Relaxed structures from a DFT study of an O vacancy holding one H in amorphous In-Ga-Zn oxide (In:Ga:Zn = 1:3:2)

They can include metastable forms and reference structures, such as a clean host or a free molecule. Learned potentials proposed many of the starting structures, and made any amorphous part.

A periodic cell (Ga36HIn12O95Zn24, charge +1), relaxed in r2SCAN:
168
Lattice="12.9295 0 0 0 12.9295 0 0 0 12.9295" pbc="T T T"
Ga 1.023 7.7 0.147
O 1.765 11.434 0.133
Ga 4.043 6.436 0.156
O 6.789 1.904 0.441
O 2.084 2.03 0.534
Ga 3.889 1.983 0.636
O 5.549 7.563 0.565
O 4.634 10.393 0.834
In 8.327 3.43 0.89
O 4.237 0.165 0.959
O 0.282 6.279 1.002
Ga 7.207 6.656 1.004
O 6.435 4.919 1.078
In 11.054 6.119 1.317
Ga 10.985 9.755 1.424
O 1.472 8.779 1.647
Ga 1.281 10.654 1.727
O 7.229 12.179 1.717
O 10.315 12.58 1.67
O 0.357 0.5 1.77
Ga 4.665 4.895 1.87
O 9.091 5.097 1.898
Ga 6.867 1.066 2.074
O 4.357 3.068 2.075
O 10.753 8.009 2.118
O 12.382 10.792 2.106
Ga 1.343 1.975 2.219
O 9.277 10.009 2.155
H 4.062 8.946 2.277
In 4.997 11.743 2.514
Ga 8.888 11.729 2.481
O 8.335 2.047 2.575
Zn 0.697 5.27 2.562
O 7.465 7.608 2.567
Ga 11.901 12.681 2.677
O 0.542 3.433 2.833
O 2.648 11.338 2.859
Ga 9.105 8.328 3.106
O 3.944 8.389 3.069
O 11.563 5.276 3.188
Ga 2.074 8.03 3.237
O 5.636 0.723 3.446
O 5.033 5.685 3.488
Zn 5.721 7.537 3.48
O 2.375 1.345 3.674
O 11.191 1.272 3.749
Ga 9.29 4.997 3.709
Zn 4.119 2.115 3.78
Zn 11.837 3.296 3.854
O 1.661 6.372 3.878
Ga 1.863 12.541 4.032
Ga 9.355 1.495 4.053
O 5.406 10.601 4.188
O 9.055 12.439 4.155
O 9.521 6.756 4.305
O 0.03 12.432 4.331
O 9.896 3.47 4.542
O 1.699 9.276 4.497
Zn 11.507 6.506 4.671
O 8.916 9.345 4.697
In 3.584 10.053 5.042
In 5.743 4.652 5.063
O 7.82 4.886 5.108
Zn 6.989 9.847 5.125
Zn 6.249 1.193 5.349
O 6.407 7.945 5.266
O 8.092 1.71 5.428
O 4.986 2.774 5.373
Ga 12.112 0.755 5.495
Zn 8.004 6.88 5.603
O 2.761 11.972 5.565
O 12.434 2.651 5.677
Ga 1.51 5.807 5.674
O 11.659 8.072 5.811
O 12.645 5.342 5.852
Zn 0.454 9.001 5.882
Ga 9.402 11.765 5.878
Ga 8.502 3.359 6.132
Ga 10.001 8.858 6.127
O 2.421 4.316 6.164
O 10.554 0.228 6.332
O 7.653 11.251 6.321
O 3.832 8.897 6.708
In 1.345 2.593 6.804
O 5.152 5.571 6.786
O 1.289 7.281 6.838
Zn 5.192 7.572 6.81
O 10.408 10.493 6.809
O 0.567 0.593 6.851
Ga 11.634 3.94 6.876
Ga 1.529 11.962 6.968
O 8.945 7.71 7.088
O 0.488 10.487 7.089
O 5.901 0.579 7.181
O 9.969 3.026 7.283
Zn 4.01 3.905 7.256
O 10.689 5.452 7.453
O 7.314 3.586 7.601
In 12.26 6.77 7.657
Zn 4.025 0.473 7.758
Ga 6.986 12.083 7.793
Zn 9.912 1.204 7.866
O 3.084 2.188 7.873
Zn 2.516 8.29 7.996
O 0.021 3.491 8.192
O 2.746 12.056 8.335
Zn 6.378 5.257 8.396
O 6.26 7.611 8.409
In 11.815 10.476 8.446
Zn 6.415 2.12 8.549
Zn 9.38 4.549 8.533
O 8.486 12.842 8.535
Ga 8.122 7.625 8.715
O 12.097 8.466 8.832
O 5.907 11.123 8.942
O 4.852 4.138 9.088
O 8.096 5.842 9.299
O 3.292 6.991 9.379
Zn 6.112 9.225 9.544
O 4.782 0.941 9.615
O 10.712 0.905 9.603
O 2.273 9.415 9.62
O 12.782 6.014 9.687
Ga 0.44 4.291 9.819
O 8.043 9.041 9.844
Ga 2.041 11.244 9.857
O 0.211 11.55 9.878
Ga 3.705 5.323 9.96
O 10.472 10.875 9.991
Ga 9.507 12.424 10.04
In 3.169 2.221 10.137
O 2.269 4.141 10.117
In 12.663 0.896 10.226
Ga 5.038 12.12 10.193
O 7.182 1.894 10.29
O 10.016 3.924 10.259
Ga 12.058 7.576 10.484
O 10.239 7.44 10.663
Ga 3.267 8.311 10.691
O 1.718 0.868 10.754
Zn 8.774 2.583 10.908
O 12.691 3.018 11.009
O 3.49 11.563 11.009
O 4.913 9.063 11.062
In 9.133 5.742 11.246
O 4.633 5.579 11.529
Zn 11.866 11.031 11.477
In 9.093 8.971 11.64
Ga 6.13 1.395 11.677
Ga 11.143 3.567 11.74
O 8.928 12.734 11.742
O 0.035 8.447 11.784
O 5.928 12.499 11.757
O 4.604 2.53 11.911
O 7.827 4.157 11.884
Zn 5.944 4.32 12.028
O 12.118 12.922 12.074
O 2.743 7.543 12.326
O 10.866 5.208 12.457
O 7.395 9.883 12.561
O 10.699 9.957 12.583
Zn 7.529 11.77 12.623
O 9.966 2.426 12.651
O 8.423 7.117 12.67
Ga 5.712 9.233 12.728
Zn 1.03 0.394 12.774
Ga 3.589 11.659 12.847
Zn 10.401 0.495 12.862

A periodic cell (Ga36HIn12O95Zn24, charge +1), relaxed in HSE06:
168
Lattice="12.9295 0 0 0 12.9295 0 0 0 12.9295" pbc="T T T"
O 1.768 11.429 0.135
Ga 4.038 6.447 0.175
Ga 1.023 7.687 0.153
O 6.79 1.908 0.439
O 2.08 2.014 0.534
Ga 3.88 1.976 0.631
O 5.54 7.578 0.568
O 4.64 10.406 0.831
In 8.331 3.427 0.897
O 4.238 0.16 0.951
O 0.291 6.263 1.001
Ga 7.184 6.664 0.996
O 6.428 4.928 1.09
In 11.074 6.098 1.334
Ga 10.979 9.746 1.41
O 1.466 8.767 1.655
Ga 1.276 10.641 1.719
O 7.247 12.176 1.71
O 10.319 12.581 1.674
O 0.342 0.505 1.763
Ga 4.665 4.894 1.89
O 9.108 5.065 1.908
Ga 6.873 1.052 2.061
O 4.342 3.07 2.058
O 10.729 7.995 2.08
O 12.379 10.781 2.089
Ga 1.339 1.965 2.215
O 9.292 10.012 2.171
H 4.075 8.933 2.277
In 4.981 11.74 2.511
Ga 8.896 11.73 2.484
O 8.335 2.036 2.567
Zn 0.717 5.263 2.568
O 7.468 7.597 2.56
Ga 11.901 12.679 2.673
O 0.55 3.423 2.83
O 2.633 11.335 2.846
Ga 9.106 8.319 3.093
O 3.952 8.371 3.059
O 11.595 5.281 3.191
Ga 2.09 8.029 3.24
O 5.641 0.704 3.425
O 5.049 5.66 3.511
Zn 5.724 7.514 3.489
O 2.379 1.325 3.653
Ga 9.259 4.987 3.714
O 11.192 1.275 3.75
Zn 4.124 2.098 3.752
Zn 11.842 3.304 3.852
O 1.677 6.374 3.885
Ga 9.358 1.499 4.044
Ga 1.857 12.531 4.025
O 5.384 10.605 4.184
O 9.067 12.437 4.156
O 9.524 6.74 4.292
O 0.025 12.435 4.317
O 9.891 3.473 4.536
O 1.725 9.265 4.505
Zn 11.496 6.496 4.684
O 8.912 9.316 4.692
In 5.745 4.631 5.085
O 7.814 4.884 5.112
Zn 6.99 9.857 5.118
In 3.588 10.053 5.065
Zn 6.256 1.195 5.344
O 4.997 2.759 5.333
O 6.41 7.952 5.263
O 8.1 1.713 5.418
Ga 12.116 0.765 5.48
Zn 8.014 6.898 5.592
O 2.748 11.954 5.554
O 12.434 2.661 5.682
Ga 1.506 5.816 5.675
O 11.659 8.076 5.81
O 12.649 5.349 5.857
Zn 0.453 9.01 5.874
Ga 9.413 11.775 5.881
Ga 8.501 3.357 6.131
Ga 10.003 8.862 6.124
O 2.406 4.326 6.18
O 10.568 0.232 6.33
O 7.667 11.254 6.323
O 3.837 8.89 6.711
O 0.592 0.607 6.808
In 1.342 2.603 6.81
O 5.158 5.57 6.784
O 1.287 7.285 6.843
Zn 5.212 7.575 6.811
O 10.416 10.496 6.796
Ga 11.643 3.95 6.877
Ga 1.526 11.968 6.961
O 8.949 7.716 7.088
O 0.478 10.5 7.082
O 5.901 0.567 7.178
O 9.966 3.052 7.284
Zn 3.977 3.954 7.296
O 10.718 5.466 7.46
O 7.291 3.57 7.576
In 12.274 6.782 7.662
Zn 4.02 0.493 7.763
Ga 6.993 12.083 7.791
Zn 9.931 1.219 7.855
O 3.074 2.206 7.881
Zn 2.531 8.278 8.007
O 0.027 3.5 8.191
O 2.742 12.061 8.325
Zn 6.384 5.237 8.399
O 6.269 7.63 8.41
In 11.822 10.468 8.441
Zn 6.445 2.091 8.538
Zn 9.419 4.576 8.547
O 8.483 12.865 8.53
Ga 8.122 7.624 8.711
O 12.081 8.463 8.841
O 5.921 11.136 8.953
O 4.834 4.176 9.101
O 8.102 5.843 9.294
O 3.282 6.992 9.409
O 4.768 0.944 9.616
O 10.732 0.907 9.585
Zn 6.13 9.234 9.558
O 2.283 9.42 9.626
O 12.785 6.015 9.685
Ga 0.439 4.293 9.821
Ga 2.043 11.244 9.846
O 8.061 9.027 9.853
O 0.218 11.553 9.866
Ga 3.692 5.33 9.997
O 10.484 10.901 9.958
Ga 9.517 12.441 10.022
In 3.159 2.221 10.137
O 2.265 4.136 10.129
In 12.659 0.896 10.238
Ga 5.034 12.128 10.192
O 7.17 1.91 10.298
O 9.998 3.933 10.278
Ga 12.05 7.566 10.49
O 1.703 0.891 10.743
O 10.239 7.423 10.692
Ga 3.266 8.319 10.705
Zn 8.756 2.597 10.936
O 12.67 3.03 11.001
O 3.486 11.576 11.006
O 4.912 9.07 11.067
In 9.122 5.739 11.259
Zn 11.842 11.037 11.461
O 4.618 5.572 11.561
Ga 6.122 1.398 11.678
Ga 11.133 3.575 11.748
In 9.081 8.945 11.654
O 5.931 12.507 11.747
O 8.938 12.729 11.724
O 0.03 8.418 11.793
O 4.597 2.521 11.912
O 7.82 4.165 11.909
Zn 5.931 4.313 12.062
O 12.11 12.92 12.066
O 2.744 7.551 12.338
O 10.846 5.203 12.481
O 8.379 7.111 12.646
O 7.393 9.883 12.551
O 10.683 9.946 12.571
Zn 7.532 11.77 12.607
O 9.962 2.43 12.655
Ga 5.711 9.241 12.728
Zn 1.021 0.383 12.776
Ga 3.585 11.658 12.844
Zn 10.394 0.496 12.863
